Relaxed structures from a DFT study of these cases:
- bis(ethylcyclopentadienyl)ruthenium adsorbed on a full inhibitor layer of butanethiol (bound by BuSH → C4H9S* + ½ H2; 6.1 per nm²) on bare Co(0001)
- the reaction Ru(EtCp)2 → C14H17Ru* + H* (by C-H scission; Ru(EtCp)2 = bis(ethylcyclopentadienyl)ruthenium) at a full inhibitor layer of butanethiol (bound by BuSH → C4H9S* + ½ H2; 6.1 per nm²) on bare Co(0001)
- the reaction Ru(EtCp)2 → Ru(EtCp)* + EtCp* (Ru(EtCp)2 = bis(ethylcyclopentadienyl)ruthenium) at a full inhibitor layer of butanethiol (bound by BuSH → C4H9S* + ½ H2; 6.1 per nm²) on bare Co(0001)
- the reaction [C4H9S]* + Ru(EtCp)2 → EtCp* + [C4H9S]Ru(EtCp) (Ru(EtCp)2 = bis(ethylcyclopentadienyl)ruthenium) at a full inhibitor layer of butanethiol (bound by BuSH → C4H9S* + ½ H2; 6.1 per nm²) on bare Co(0001)
- bis(ethylcyclopentadienyl)ruthenium adsorbed on a full inhibitor layer of butanethiol (bound by BuSH → C4H9S* + ½ H2; 6.1 per nm²), less one molecule per cell, on bare Co(0001)
- the reaction Ru(EtCp)2 → C14H17Ru* + H* (by C-H scission; Ru(EtCp)2 = bis(ethylcyclopentadienyl)ruthenium) at a full inhibitor layer of butanethiol (bound by BuSH → C4H9S* + ½ H2; 6.1 per nm²), less one molecule per cell, on bare Co(0001)
- the reaction [C4H9S]* + Ru(EtCp)2 → EtCp* + [C4H9S]Ru(EtCp) (Ru(EtCp)2 = bis(ethylcyclopentadienyl)ruthenium) at a full inhibitor layer of butanethiol (bound by BuSH → C4H9S* + ½ H2; 6.1 per nm²), less one molecule per cell, on bare Co(0001)
- the reaction Ru(EtCp)2 → Ru(EtCp)* + EtCp* (Ru(EtCp)2 = bis(ethylcyclopentadienyl)ruthenium) at a full inhibitor layer of butanethiol (bound by BuSH → C4H9S* + ½ H2; 6.1 per nm²), less one molecule per cell, on bare Co(0001)

They can include metastable forms and reference structures, such as a clean host or a free molecule. Learned potentials proposed many of the starting structures, and made any amorphous part.

A slab (C46Co112H90RuS8, net moment 200.4 μB), relaxed in r2SCAN+rVV10 with the first 56 atoms held:
257
Lattice="13.0347 0 0 -6.5174 11.2884 0 0 0 35" pbc="T T F"
Co 3.724 0.537 6
Co 10.242 0.537 6
Co -0.466 1.344 6
Co 6.052 1.344 6
Co 1.862 2.15 6
Co 8.38 2.15 6
Co 4.19 2.957 6
Co 10.707 2.957 6
Co 0 3.763 6
Co 6.517 3.763 6
Co 2.328 4.569 6
Co 8.845 4.569 6
Co -1.862 5.375 6
Co 4.655 5.375 6
Co 0.465 6.182 6
Co 6.983 6.182 6
Co -3.724 6.988 6
Co 2.793 6.988 6
Co -1.397 7.794 6
Co 5.121 7.794 6
Co 0.931 8.601 6
Co 7.448 8.601 6
Co -3.259 9.407 6
Co 3.259 9.407 6
Co -0.931 10.213 6
Co 5.586 10.213 6
Co -5.121 11.02 6
Co 1.397 11.02 6
Co 5.121 0.269 8.001
Co 11.638 0.269 8.001
Co 0.931 1.075 8.001
Co 7.448 1.075 8.001
Co 3.259 1.881 8.001
Co 9.776 1.881 8.001
Co -0.931 2.688 8.001
Co 5.586 2.688 8.001
Co 1.397 3.494 8.001
Co 7.914 3.494 8.001
Co 3.724 4.3 8.001
Co 10.242 4.3 8.001
Co -0.465 5.107 8.001
Co 6.052 5.107 8.001
Co 1.862 5.913 8.001
Co 8.38 5.913 8.001
Co -2.328 6.719 8.001
Co 4.19 6.719 8.001
Co 0 7.526 8.001
Co 6.517 7.526 8.001
Co -4.19 8.332 8.001
Co 2.328 8.332 8.001
Co -1.862 9.138 8.001
Co 4.655 9.138 8.001
Co 0.466 9.945 8.001
Co 6.983 9.945 8.001
Co -3.724 10.751 8.001
Co 2.793 10.751 8.001
Co 10.259 0.547 10.047
Co 10.721 2.957 10.043
Co 0.933 8.601 10.045
Co 3.272 9.406 10.042
Co 1.412 11.035 10.037
Co 3.738 0.552 10.085
Co -0.455 1.35 10.081
Co 6.067 1.355 10.071
Co 1.878 2.154 10.063
Co 8.395 2.171 10.074
Co 4.196 2.968 10.063
Co -0.003 3.779 10.059
Co 6.529 3.777 10.051
Co 2.32 4.578 10.054
Co 8.835 4.586 10.055
Co -1.862 5.394 10.06
Co 4.672 5.388 10.061
Co 0.47 6.202 10.086
Co 6.998 6.187 10.073
Co -3.71 7.005 10.067
Co 2.805 6.98 10.072
Co -1.391 7.81 10.097
Co 5.126 7.799 10.067
Co 7.453 8.603 10.071
Co -3.245 9.401 10.081
Co -0.933 10.231 10.072
Co 5.595 10.206 10.073
Co -5.115 11.024 10.056
Co 3.717 4.309 11.948
Co 10.228 4.299 11.926
Co 0.503 9.953 11.948
Co 2.792 10.744 11.94
Co 5.177 0.291 12.048
Co 11.615 0.274 12.017
Co 0.99 1.074 12.008
Co 7.476 1.06 11.977
Co 3.277 1.91 12.049
Co 9.822 1.878 12.024
Co -0.951 2.695 12.021
Co 5.597 2.706 12.001
Co 1.369 3.482 12.007
Co 7.925 3.495 12.029
Co -0.466 5.105 12
Co 6.039 5.084 12.021
Co 1.863 5.882 12.04
Co 8.438 5.962 12.028
Co -2.31 6.711 12.046
Co 4.194 6.729 12.03
Co 6.502 7.517 12.003
Co -4.224 8.349 12.026
Co 2.309 8.334 11.965
Co 4.601 9.115 12.026
Co 6.998 9.974 12.012
Co -3.722 10.776 11.992
Co 0.01 7.586 12.061
Co -1.812 9.217 12.073
S 4.656 1.722 13.808
S 0.394 2.352 13.764
S 7.16 5.772 13.836
S -0.866 6.499 13.773
S -3.342 9.397 13.789
S 5.46 10.097 13.803
S 8.681 2.411 13.86
S 3.137 6.064 13.869
H 9.563 4.469 14.778
H 7.28 7.974 14.866
H 3.509 10.941 14.95
H 2.886 0.187 14.99
H 11.346 0.844 14.966
H 10.69 3.108 15.002
H 4.719 3.819 14.998
H 5.652 7.276 14.986
H 3.33 8.201 14.994
H 2.148 3.336 15.095
C 9.645 3.421 15.084
H 0.674 4.323 15.106
C 6.719 7.065 15.092
H 1.664 7.583 15.051
H -5.061 10.423 15.098
C 4.58 11.079 15.12
C 5.152 2.837 15.211
H 6.24 2.915 15.161
C 1.061 3.305 15.204
C 2.716 7.314 15.176
C -3.971 10.454 15.179
H -1.435 8.181 15.345
H -2.636 6.882 15.358
C -1.564 7.098 15.378
H 1.025 1.612 16.523
H 3.582 2.137 16.496
C 4.67 2.267 16.532
H -0.471 2.523 16.485
C 0.621 2.631 16.49
C 9.084 3.195 16.475
H 8.044 3.54 16.501
H 8.138 6.28 16.496
H 4.061 6.371 16.549
C 7.064 6.505 16.462
H 0.203 6.604 16.495
C 3.006 6.671 16.52
H 4.884 9.488 16.519
C -3.468 9.914 16.505
H -2.375 9.989 16.542
C 5.038 10.571 16.471
H -1.066 5.399 16.584
H 6.549 5.546 16.6
H 2.433 5.738 16.6
C -0.881 6.477 16.576
H -3.706 8.845 16.576
H 6.12 10.724 16.551
H 5.097 1.267 16.678
H 9.061 2.12 16.691
H 9.852 4.996 17.357
H 10.938 3.628 17.475
C 9.884 3.919 17.55
H 7.207 8.405 17.471
H 11.012 1.033 17.604
H 4.62 4.162 17.554
C 6.706 7.441 17.61
H 5.633 7.656 17.581
H 3.233 8.503 17.643
H -5.163 10.64 17.607
H 3.27 11.063 17.615
H 2.754 0.4 17.694
C 5.032 3.159 17.719
C 1.05 3.399 17.735
H 2.137 3.529 17.722
H 0.628 4.408 17.699
C 2.695 7.553 17.722
H 1.632 7.818 17.713
C -4.073 10.638 17.704
C 4.353 11.235 17.66
H 6.122 3.278 17.757
H -2.475 7.082 17.894
C -1.379 7.107 17.876
H -1.11 8.171 17.881
H -0.341 10.954 18.51
C 4.529 2.603 19.046
C 0.618 2.707 19.021
C 9.377 3.626 18.952
H 8.143 6.634 19.023
C 7.072 6.85 18.965
C 3.057 6.858 19.03
H -3.952 8.936 19.038
C -3.683 9.996 19.027
C 4.906 10.711 18.981
H 5.985 10.878 19.046
H 1.056 1.707 19.095
H 3.439 2.538 19.059
H -0.469 2.589 19.056
H 8.326 3.913 19.051
H 2.532 5.902 19.125
H 6.542 5.907 19.133
C -0.835 6.428 19.125
H 0.257 6.444 19.142
H 4.128 6.642 19.071
H 4.731 9.636 19.08
H 4.918 1.6 19.234
H 9.452 2.559 19.172
H -1.145 5.381 19.168
H -2.607 10.07 19.209
C 0.392 10.936 19.304
H 0.74 8.748 19.619
H 7.236 1.816 19.734
H 9.94 4.17 19.714
H 6.821 7.528 19.783
H 4.436 11.199 19.834
C 7.481 0.788 19.949
H 4.831 3.234 19.887
H 0.921 3.273 19.905
H 2.808 7.469 19.899
C 0.971 9.768 19.885
H -4.194 10.473 19.867
H -1.189 6.925 20.032
C 8.419 0.334 20.933
C 1.902 10.19 20.88
H 3.671 0.528 21.18
H 10.187 1.472 21.225
Ru -0.092 10.885 21.434
H 8.245 3.062 21.536
H 2.517 9.546 21.491
H -2.46 9.171 21.587
C 9.298 1.18 21.8
C 4.35 0.084 21.89
C -1.958 9.976 22.104
C 8.628 2.436 22.343
H 9.664 0.565 22.629
C 5.205 0.795 22.783
H 5.281 1.869 22.864
H 9.336 3.035 22.92
H -0.544 7.752 22.913
H 7.788 2.172 22.987
C -0.972 9.813 23.129
C -0.576 11.126 23.545
H 1.6 8.892 23.645
C -0.527 8.505 23.706
H 6.674 0.065 24.305
H -1.268 8.182 24.448
C 0.849 8.545 24.356
H 1.14 7.555 24.711
H 0.863 9.219 25.214

A slab (C32Co112H72S8, net moment 200.5 μB), relaxed in r2SCAN+rVV10 with the first 56 atoms held:
224
Lattice="13.0347 0 0 -6.5174 11.2884 0 0 0 27.5" pbc="T T F"
Co 3.724 0.537 6
Co 10.242 0.537 6
Co -0.466 1.344 6
Co 6.052 1.344 6
Co 1.862 2.15 6
Co 8.38 2.15 6
Co 4.19 2.957 6
Co 10.707 2.957 6
Co 0 3.763 6
Co 6.517 3.763 6
Co 2.328 4.569 6
Co 8.845 4.569 6
Co -1.862 5.375 6
Co 4.655 5.375 6
Co 0.465 6.182 6
Co 6.983 6.182 6
Co -3.724 6.988 6
Co 2.793 6.988 6
Co -1.397 7.794 6
Co 5.121 7.794 6
Co 0.931 8.601 6
Co 7.448 8.601 6
Co -3.259 9.407 6
Co 3.259 9.407 6
Co -0.931 10.213 6
Co 5.586 10.213 6
Co -5.121 11.02 6
Co 1.397 11.02 6
Co 5.121 0.269 8.001
Co 11.638 0.269 8.001
Co 0.931 1.075 8.001
Co 7.448 1.075 8.001
Co 3.259 1.881 8.001
Co 9.776 1.881 8.001
Co -0.931 2.688 8.001
Co 5.586 2.688 8.001
Co 1.397 3.494 8.001
Co 7.914 3.494 8.001
Co 3.724 4.3 8.001
Co 10.242 4.3 8.001
Co -0.465 5.107 8.001
Co 6.052 5.107 8.001
Co 1.862 5.913 8.001
Co 8.38 5.913 8.001
Co -2.328 6.719 8.001
Co 4.19 6.719 8.001
Co 0 7.526 8.001
Co 6.517 7.526 8.001
Co -4.19 8.332 8.001
Co 2.328 8.332 8.001
Co -1.862 9.138 8.001
Co 4.655 9.138 8.001
Co 0.466 9.945 8.001
Co 6.983 9.945 8.001
Co -3.724 10.751 8.001
Co 2.793 10.751 8.001
Co 10.26 0.547 10.047
Co 10.723 2.959 10.044
Co 2.322 4.582 10.049
Co 0.937 8.6 10.049
Co 3.271 9.405 10.045
Co 1.411 11.036 10.037
Co 3.738 0.553 10.084
Co -0.454 1.351 10.084
Co 6.07 1.356 10.07
Co 1.876 2.155 10.061
Co 8.394 2.171 10.074
Co 4.197 2.967 10.056
Co -0.005 3.78 10.056
Co 6.528 3.782 10.05
Co 8.838 4.587 10.053
Co -1.861 5.396 10.06
Co 4.673 5.393 10.059
Co 0.471 6.201 10.094
Co 7.001 6.189 10.075
Co -3.71 7.007 10.067
Co 2.807 6.981 10.075
Co -1.389 7.813 10.094
Co 5.128 7.8 10.073
Co 7.455 8.607 10.072
Co -3.243 9.404 10.082
Co -0.931 10.232 10.072
Co 5.597 10.206 10.072
Co -5.114 11.027 10.06
Co 3.719 4.31 11.934
Co 10.227 4.301 11.929
Co 0.503 9.951 11.946
Co 2.792 10.741 11.937
Co 5.177 0.295 12.04
Co 11.616 0.276 12.017
Co 0.988 1.081 12.015
Co 7.478 1.057 11.985
Co 3.276 1.913 12.043
Co 9.827 1.88 12.021
Co -0.949 2.696 12.025
Co 5.593 2.708 11.995
Co 1.376 3.495 11.995
Co 7.922 3.5 12.021
Co -0.474 5.101 12.009
Co 6.033 5.09 12.027
Co 1.859 5.878 12.044
Co 8.44 5.958 12.03
Co -2.309 6.712 12.04
Co 4.203 6.735 12.04
Co 6.51 7.521 12.002
Co -4.219 8.349 12.026
Co 2.31 8.328 11.979
Co 4.604 9.124 12.025
Co 7.003 9.981 12.019
Co -3.72 10.777 11.997
Co 0.001 7.587 12.061
Co -1.811 9.218 12.073
S 4.635 1.72 13.81
S 0.433 2.394 13.761
S 8.624 2.355 13.829
S 7.17 5.767 13.841
S -0.857 6.464 13.777
S -3.333 9.392 13.796
S 5.506 10.07 13.802
S 3.064 6.258 13.898
H 9.491 4.344 14.888
H 7.365 7.958 14.874
H 3.069 8.482 14.882
H 3.648 11.144 14.92
H 2.807 0.197 14.955
H 11.641 0.844 15.011
H 6.189 3.104 15.027
H 4.576 3.838 14.966
H 5.707 7.326 14.983
H 1.461 7.725 14.963
H 10.582 2.95 15.104
H 2.24 3.225 15.114
H 0.868 4.352 15.088
C 6.764 7.074 15.096
C 2.531 7.557 15.112
H -5.063 10.348 15.141
C 4.723 11.122 15.122
C 5.123 2.908 15.156
C 1.154 3.304 15.207
C 9.541 3.283 15.151
H -2.777 6.645 15.233
C -3.975 10.45 15.181
C -1.724 6.917 15.345
H -1.659 8.005 15.382
H 0.886 1.628 16.522
H 3.746 2.007 16.526
C 4.799 2.311 16.511
H -0.463 2.747 16.491
C 0.632 2.695 16.493
C 8.894 2.995 16.492
H 7.861 3.357 16.468
H -1.247 5.192 16.539
H 8.124 6.183 16.498
H 0.001 6.426 16.527
C 7.073 6.499 16.468
C 2.842 7.038 16.506
H 4.694 9.491 16.515
C -3.39 9.983 16.5
H -2.301 10.113 16.481
C 5.056 10.524 16.475
H 8.838 1.91 16.64
H 6.478 5.591 16.616
H 2.398 6.041 16.623
C -1.084 6.275 16.559
H 3.925 6.893 16.601
H -3.571 8.909 16.622
H 6.145 10.464 16.579
H 5.387 1.398 16.658
H 4.431 4.175 17.525
H 9.633 4.723 17.532
H 7.403 8.379 17.467
H 2.745 8.953 17.497
H 9.907 0.048 17.573
C 11 0.029 17.644
H 2.753 0.51 17.598
H 11.33 1.071 17.566
H 6.091 3.628 17.619
C 6.806 7.472 17.611
H 5.76 7.794 17.578
C 2.346 7.942 17.63
H 1.256 8.038 17.565
C 5.054 3.282 17.66
H 10.675 3.321 17.655
C 1.168 3.391 17.738
H 2.263 3.392 17.71
C 9.625 3.637 17.665
H 0.863 4.442 17.723
H -5.061 10.628 17.695
C -3.97 10.729 17.699
H -2.738 6.804 17.833
C -1.644 6.873 17.848
H -1.417 7.945 17.869
C 0.683 2.73 19.022
C 4.786 2.653 19.021
C 8.998 3.284 19.007
H 8.155 6.547 19.041
C 7.108 6.857 18.971
C 2.741 7.399 18.998
C -3.415 10.221 19.022
C 4.908 10.741 18.988
H 1.008 1.687 19.071
H 3.754 2.3 19.1
H -0.409 2.733 19.077
H 7.958 3.619 19.053
H -1.32 5.135 19.105
H 6.493 5.968 19.14
C -1.102 6.206 19.103
H 2.355 6.386 19.141
H 3.829 7.346 19.097
H 4.547 9.717 19.109
H -2.327 10.328 19.056
H 5.998 10.717 19.075
H 5.44 1.793 19.185
H 9.004 2.203 19.168
H -0.017 6.322 19.17
H -3.648 9.162 19.163
H 11.039 0.044 19.821
H 4.958 3.362 19.834
H 9.532 3.752 19.836
H 6.912 7.559 19.784
H 2.36 8.022 19.81
H 1.062 3.243 19.909
H -3.829 10.771 19.87
H -1.537 6.64 20.005

A slab (C46Co112H90RuS8, net moment 200.9 μB), relaxed in r2SCAN+rVV10 with the first 56 atoms held:
257
Lattice="13.0347 0 0 -6.5174 11.2884 0 0 0 35" pbc="T T F"
Co 3.724 0.537 6
Co 10.242 0.537 6
Co -0.466 1.344 6
Co 6.052 1.344 6
Co 1.862 2.15 6
Co 8.38 2.15 6
Co 4.19 2.957 6
Co 10.707 2.957 6
Co 0 3.763 6
Co 6.517 3.763 6
Co 2.328 4.569 6
Co 8.845 4.569 6
Co -1.862 5.375 6
Co 4.655 5.375 6
Co 0.465 6.182 6
Co 6.983 6.182 6
Co -3.724 6.988 6
Co 2.793 6.988 6
Co -1.397 7.794 6
Co 5.121 7.794 6
Co 0.931 8.601 6
Co 7.448 8.601 6
Co -3.259 9.407 6
Co 3.259 9.407 6
Co -0.931 10.213 6
Co 5.586 10.213 6
Co -5.121 11.02 6
Co 1.397 11.02 6
Co 5.121 0.269 8.001
Co 11.638 0.269 8.001
Co 0.931 1.075 8.001
Co 7.448 1.075 8.001
Co 3.259 1.881 8.001
Co 9.776 1.881 8.001
Co -0.931 2.688 8.001
Co 5.586 2.688 8.001
Co 1.397 3.494 8.001
Co 7.914 3.494 8.001
Co 3.724 4.3 8.001
Co 10.242 4.3 8.001
Co -0.465 5.107 8.001
Co 6.052 5.107 8.001
Co 1.862 5.913 8.001
Co 8.38 5.913 8.001
Co -2.328 6.719 8.001
Co 4.19 6.719 8.001
Co 0 7.526 8.001
Co 6.517 7.526 8.001
Co -4.19 8.332 8.001
Co 2.328 8.332 8.001
Co -1.862 9.138 8.001
Co 4.655 9.138 8.001
Co 0.466 9.945 8.001
Co 6.983 9.945 8.001
Co -3.724 10.751 8.001
Co 2.793 10.751 8.001
Co 10.246 0.534 10.046
Co 10.716 2.952 10.04
Co 6.526 3.773 10.043
Co 8.837 4.578 10.046
Co 3.281 9.405 10.03
Co 3.743 0.55 10.068
Co -0.464 1.346 10.078
Co 6.058 1.362 10.055
Co 1.87 2.152 10.059
Co 8.386 2.155 10.063
Co 4.19 2.971 10.068
Co -0.009 3.776 10.055
Co 2.314 4.575 10.053
Co -1.866 5.388 10.053
Co 4.661 5.383 10.059
Co 0.462 6.205 10.069
Co 6.999 6.182 10.065
Co -3.713 7.005 10.065
Co 2.796 6.988 10.056
Co -1.403 7.815 10.062
Co 5.132 7.791 10.056
Co 0.925 8.63 10.077
Co 7.463 8.601 10.069
Co -3.235 9.408 10.075
Co -0.888 10.227 10.141
Co 5.603 10.205 10.064
Co -5.111 11.027 10.053
Co 1.39 11.008 10.081
Co 10.227 4.295 11.925
Co 5.161 0.299 12.039
Co 11.614 0.265 12.014
Co 0.979 1.078 12.004
Co 7.453 1.058 11.973
Co 3.259 1.911 12.034
Co 9.814 1.859 12.005
Co -0.966 2.691 12.019
Co 5.594 2.701 12.002
Co 1.349 3.486 12.001
Co 7.925 3.499 12.015
Co 3.701 4.31 11.968
Co -0.485 5.112 12.01
Co 6.038 5.078 11.997
Co 1.852 5.906 12
Co 8.457 5.959 12.009
Co -2.289 6.725 12.014
Co 4.187 6.729 12.016
Co 6.51 7.51 12.006
Co -0.018 7.605 12.01
Co 2.31 8.323 11.971
Co -4.207 8.351 12.029
Co 4.613 9.098 11.999
Co 7.02 9.972 11.998
Co 2.793 10.731 11.965
Co -3.709 10.779 11.988
Co -1.815 9.224 12.074
Co 0.505 9.985 12.581
H 2.076 9.604 13.079
S 5.548 10.062 13.74
S 4.588 1.856 13.833
S 8.609 2.326 13.808
S 0.373 2.39 13.767
S 7.16 5.789 13.78
S 3.151 5.918 13.803
S -0.726 6.438 13.795
S -3.377 9.449 13.813
C 0.137 10.177 14.575
H -0.272 9.165 14.704
H -0.687 10.879 14.725
H -2.927 6.332 14.849
H 4.772 4.021 14.902
H 2.893 0.23 15.021
H 10.589 3.005 15.011
H 9.32 4.257 15.044
H 5.695 7.258 15.026
H 7.348 7.904 14.951
H -5.139 10.591 14.972
H 3.827 11.238 14.957
H 2.047 3.422 15.136
H 0.569 4.401 15.07
C 6.753 7.002 15.116
H 3.078 7.95 15.084
H 11.958 0.644 15.234
C 5.071 3.014 15.2
H 6.164 2.97 15.215
C 9.523 3.191 15.168
C 0.959 3.39 15.214
C -1.951 6.716 15.157
H 1.55 7.046 15.212
C 2.641 6.964 15.249
H -2.032 7.801 15.25
C -4.065 10.528 15.162
C 4.869 11.002 15.18
H 8.206 0.112 15.473
H 2.009 9.665 15.575
C 1.227 10.425 15.64
H 4.421 9.249 16.339
H -1.51 5.005 16.394
C -1.445 6.097 16.443
H 8.149 6.061 16.428
C 7.084 6.314 16.428
H 6.085 9.774 16.42
C 5.053 10.142 16.412
H 0.855 1.717 16.546
C 4.475 2.604 16.536
H -0.616 2.665 16.474
C 0.477 2.744 16.499
H 3.389 2.729 16.513
C 9.017 2.677 16.501
H 7.926 2.771 16.516
H 2.854 5.245 16.498
H 6.549 5.36 16.475
C 3.145 6.301 16.517
H 4.239 6.312 16.505
C -3.749 9.953 16.531
H 9.234 1.608 16.6
H -0.38 6.334 16.558
H -4.125 8.925 16.591
H 4.654 1.541 16.709
H -2.665 9.897 16.663
C 0.542 10.392 16.982
H 0.273 8.215 17.328
H 6.642 1.248 17.387
H -5.429 10.971 17.394
H 4.761 4.487 17.507
C 6.436 0.216 17.622
H 2.612 0.499 17.647
H 6.159 3.455 17.57
H 9.425 4.494 17.551
H -3.261 6.354 17.569
C -2.209 6.637 17.645
H 5.691 7.415 17.632
H -2.201 7.725 17.589
H 7.287 8.105 17.582
C 0.015 9.223 17.607
C -4.377 10.798 17.642
H 11.806 0.538 17.735
H 10.68 3.286 17.716
C 9.594 3.426 17.691
C 5.067 3.451 17.664
H 0.498 4.513 17.733
C 6.753 7.154 17.65
C 4.774 10.858 17.729
C 0.898 3.495 17.76
H 1.986 3.6 17.774
H 1.544 6.811 17.847
C 2.631 6.929 17.808
H 2.812 8.011 17.815
H 3.701 11.062 17.824
C -0.996 9.6 18.539
C -1.069 11.026 18.539
H 6.302 9.729 18.749
H 4.691 9.073 18.946
C 5.26 10.003 18.892
C 0.444 2.79 19.032
C 8.984 2.977 19.006
H 7.917 3.213 19.045
C -1.637 6.179 18.978
C 3.229 6.28 19.048
H 8.165 6.26 19.041
C 7.094 6.466 18.965
H -4.638 9.149 19.043
C -4.294 10.186 19.039
H 4.766 0.332 19.123
H 0.87 1.785 19.093
H 9.074 1.896 19.115
H -0.644 2.686 19.061
C 4.698 3.023 19.082
H -1.628 5.089 19.057
H 2.994 5.214 19.082
H 6.573 5.509 19.055
H 4.317 6.377 19.069
H -0.607 6.527 19.097
H -1.591 8.933 19.142
H 3.651 2.714 19.155
Ru 0.803 10.402 19.323
H 5.319 2.195 19.421
H -3.279 10.188 19.422
H -4.915 10.739 19.747
H 4.846 3.844 19.787
H -2.215 6.567 19.821
H 6.812 7.082 19.823
H 0.748 3.341 19.925
H 9.463 3.458 19.863
H 5.182 10.504 19.856
H 2.838 6.73 19.962
H 9.968 0.246 20.089
H 3.149 8.858 20.297
C 2.591 11.017 20.476
C 2.43 9.604 20.589
H 0.883 7.258 20.816
C 7.938 0.351 21.002
H 7.756 1.412 21.07
C 1.159 9.334 21.184
C 0.543 10.601 21.443
H -0.48 8.045 21.581
C 0.613 7.999 21.573
H -0.427 10.741 21.898
C 1.124 7.546 22.942
H 2.213 7.465 22.941
H 0.711 6.574 23.214
H 0.847 8.264 23.716
